Relaxed point defects in GaCo7Lu4 (R-3m)

Each is one defect in a periodic cell, named by the atoms that it adds and removes. Nearby atoms may have rearranged, and its site needn't be the most stable one. Unless it was free, the lattice is the bulk crystal's, which may come from another functional.

One interstitial H atom (Co21Ga3HLu12, net moment 24.1 μB), relaxed in r2SCAN with the lattice free:
37
Lattice="0.0344 8.6595 0.0123 -7.4821 12.9594 0 2.6084 18.7852 8.3897" pbc="T T T"
Lu 0.046 5.788 0.554
Lu -2.444 10.102 0.554
Lu -4.938 14.426 0.693
Co 0.045 10.127 2.114
Co -1.176 12.251 2.101
Co -2.436 14.444 2.108
Co -3.671 16.584 2.108
Co -1.208 16.579 2.1
Co -4.94 18.771 2.101
Co -6.17 20.891 2.114
Co -3.69 20.897 2.116
Co -6.192 25.23 2.116
Lu 0.039 14.42 3.638
Lu -2.455 18.739 3.638
Lu -4.94 23.064 3.708
Co 0.072 20.195 4.229
Co -2.422 24.518 4.209
Co -4.919 28.84 4.229
Lu 0.051 17.306 4.701
Lu -2.428 21.616 4.712
Lu -4.939 25.964 4.712
Co 1.358 15.172 6.229
Co -1.144 19.505 6.229
Co 0.129 21.636 6.246
Co -3.681 23.791 6.208
Co -1.097 23.785 6.207
Co -2.395 26.032 6.207
Co -3.642 28.168 6.246
Co 1.349 19.507 6.254
Co -4.876 30.289 6.254
H -2.394 24.535 6.981
Lu 0.14 25.998 7.736
Lu -2.331 30.342 7.756
Lu -4.815 34.644 7.756
Ga 0.141 23.116 8.343
Ga -2.355 27.439 8.343
Ga -4.85 31.756 8.357
